Relaxed structures from a DFT study of these cases:
- MoO2Br2 adsorbed on amorphous Al2O3 with 7.2 OH per nm²
- the reaction O-H* + MoO2Br2 → O-MoO2Br* + HBr on amorphous Al2O3 with 7.2 OH per nm²
- the reaction O-H* + MoO2Br2 → O-MoOBr2(OH)* on amorphous Al2O3 with 7.2 OH per nm²
- the reaction MoO2Br2 → MoO2Br* + Br* on amorphous Al2O3 with 7.2 OH per nm²

They can include metastable forms and reference structures, such as a clean host or a free molecule. Learned potentials proposed many of the starting structures, and made any amorphous part.

A slab (Al36Br2H14MoO63), relaxed in r2SCAN+rVV10 with the first 52 atoms held:
116
Lattice="10.3634 0 0 -0.0736 10.699 0 0 0 30" pbc="T T F"
H 0.559 4.656 6
H 9.607 0.713 6.198
H 5.632 10.403 6.731
O 0.467 5.129 6.828
O 9.748 10.666 6.761
H 9.216 6.821 7.071
O 5.081 10.394 7.52
H 5.85 3.325 7.611
H 1.074 0.032 7.696
O 8.667 6.339 7.703
O 9.895 2.857 7.856
O 7.309 9.059 7.923
O 7.394 1.112 8.008
O 5.21 2.731 8.013
O 2.407 3.369 8.13
Al 9.449 4.684 8.081
Al 1.776 5.05 8.104
O 2.843 6.349 8.106
Al 8.641 10.293 8.097
O 1.708 0.529 8.281
Al 1.059 2.227 8.485
Al 5.694 1.061 8.626
O 7.882 4.029 8.639
O 9.609 8.793 8.656
Al 8.473 2.212 8.85
Al 5.698 9.097 8.78
Al 8.071 7.672 8.858
O 3.776 9.044 9.201
Al 3.864 3.176 9.336
O 0.419 4.942 9.326
O 9.387 0.712 9.424
Al 3.141 7.388 9.432
O 4.031 1.361 9.509
O 6.329 7.542 9.528
Al 2.936 10.63 9.5
O 5.972 10.427 9.972
Al 6.879 4.149 10.114
O 0.801 2.328 10.245
O 5.134 4.168 10.174
Al 10.305 8.272 10.16
O 1.593 7.613 10.329
O 9.011 7.104 10.36
O 7.605 2.534 10.503
O 2.728 4.054 10.619
Al 0.226 0.58 10.739
O 4.096 6.629 10.674
Al 0.954 4.024 10.782
O 1.936 10.629 10.955
O 7.274 5.504 11.122
Al 5.875 6.843 11.183
O 9.971 9.604 11.252
Al 4.009 4.947 11.604
Al 5.888 10.123 11.64
Al 8.892 5.937 11.702
O 10.066 4.566 11.954
Al 8.028 1.805 12.096
Al 1.988 7.279 12.081
O 9.747 1.301 12.22
O 6.367 8.449 12.189
O 4.387 10.542 12.492
O 6.888 0.545 12.583
O 2.471 5.652 12.567
O 5.235 5.973 12.619
O 0.277 7.439 12.676
Al 2.551 10.399 12.678
O 4.489 3.604 12.807
Al 10.097 9.15 12.903
O 2.756 8.525 13.064
O 2.296 1.465 13.216
O 7.619 3.093 13.211
O 8.618 5.935 13.513
O 0.907 10.227 13.525
Al 0.426 1.211 13.758
Al 3.496 2.541 13.781
Al 6.006 3.344 13.798
Al 9.697 4.378 13.818
Al 7.064 8.515 13.865
Al 5.335 0.226 14.042
O 8.813 8.623 13.956
O 0.158 2.893 14.339
Al 2.252 5.406 14.299
Al 5.132 6.154 14.322
O 5.055 1.913 14.486
Al 9.952 7.065 14.465
O 0.552 5.531 14.558
H 1.612 3.342 14.819
O 2.562 3.712 14.785
O 6.489 7.154 14.799
O 6.591 9.978 14.797
O 9.371 0.827 14.918
O 6.034 4.726 14.925
O 3.492 6.554 14.883
Al 2.844 8.36 14.939
O 3.843 10.026 14.89
Al 7.638 5.655 15.101
O 0.982 8.059 15.181
O 8.635 4.183 15.376
Al 9.139 2.501 15.625
Al 7.998 10.64 15.686
O 1.586 1.103 15.898
O 8.849 6.772 15.944
H 3.823 10.178 15.854
H 0.848 8.374 16.084
O 7.599 1.606 16.294
H 8.564 7.615 16.357
O 3.024 8.608 16.684
H 6.853 1.915 16.812
O 8.426 9.423 16.842
O 10.172 2.543 17.135
H 3.002 7.877 17.3
Mo 1.61 1.522 17.555
H 10.129 3.365 17.64
H 8.997 9.648 17.58
Br 4.005 1.095 17.971
O 0.866 0.295 18.425
Br 1.938 3.735 18.738
